Relaxed crystal structures

SrCo2Ga5 (Immm), relaxed in r2SCAN:
{"group": "Immm", "cell": {"a": 4.018, "b": 6.853, "c": 10.08}, "sites": [["Sr", "2a", 0, 0, 0], ["Co", "4j", 0.5, 0, 0.277], ["Ga", "2d", 0.5, 0, 0.5], ["Ga", "8l", 0, 0.193, 0.3322]]}

LaCoGa (Pnma), relaxed in r2SCAN:
{"group": "Pnma", "cell": {"a": 7.672, "b": 4.636, "c": 6.773}, "sites": [["La", "4c", 0.0383, 0.25, 0.681], ["Co", "4c", 0.3612, 0.25, 0.4326], ["Ga", "4c", 0.1826, 0.25, 0.1177]]}

Y2CoRuGa2 (Pmc21), relaxed in r2SCAN:
{"group": "Pmc2_1", "cell": {"a": 4.433, "b": 7.064, "c": 7.13}, "sites": [["Y", "2a", 0, 0.4445, 0.0207], ["Ru", "2a", 0, 0.1787, 0.3307], ["Ga", "2a", 0, 0.8458, 0.1888], ["Y", "2b", 0.5, 0.0527, 0.98], ["Co", "2b", 0.5, 0.3203, 0.645], ["Ga", "2b", 0.5, 0.6438, 0.7968]]}

Lu2CoRuGa2 (Pmc21), relaxed in r2SCAN:
{"group": "Pmc2_1", "cell": {"a": 4.344, "b": 7.009, "c": 6.94}, "sites": [["Lu", "2a", 0, 0.4458, 0.0207], ["Ru", "2a", 0, 0.1789, 0.3303], ["Ga", "2a", 0, 0.8417, 0.1971], ["Lu", "2b", 0.5, 0.0523, 0.9879], ["Co", "2b", 0.5, 0.3177, 0.6481], ["Ga", "2b", 0.5, 0.6399, 0.7962]]}

Y2CoCuGa2 (Pmc21), relaxed in r2SCAN:
{"group": "Pmc2_1", "cell": {"a": 4.361, "b": 7.225, "c": 7.075}, "sites": [["Y", "2a", 0, 0.456, 0.012], ["Cu", "2a", 0, 0.1761, 0.3238], ["Ga", "2a", 0, 0.8424, 0.1981], ["Y", "2b", 0.5, 0.0518, 0.9876], ["Co", "2b", 0.5, 0.3199, 0.6609], ["Ga", "2b", 0.5, 0.6458, 0.7986]]}

YScCoRuGa2 (Pmc21), relaxed in r2SCAN:
{"group": "Pmc2_1", "cell": {"a": 4.347, "b": 6.971, "c": 6.989}, "sites": [["Y", "2a", 0, 0.4368, 0.0207], ["Ru", "2a", 0, 0.1738, 0.3444], ["Ga", "2a", 0, 0.85, 0.2], ["Sc", "2b", 0.5, 0.0392, 0.9852], ["Co", "2b", 0.5, 0.3116, 0.6547], ["Ga", "2b", 0.5, 0.6492, 0.7996]]}
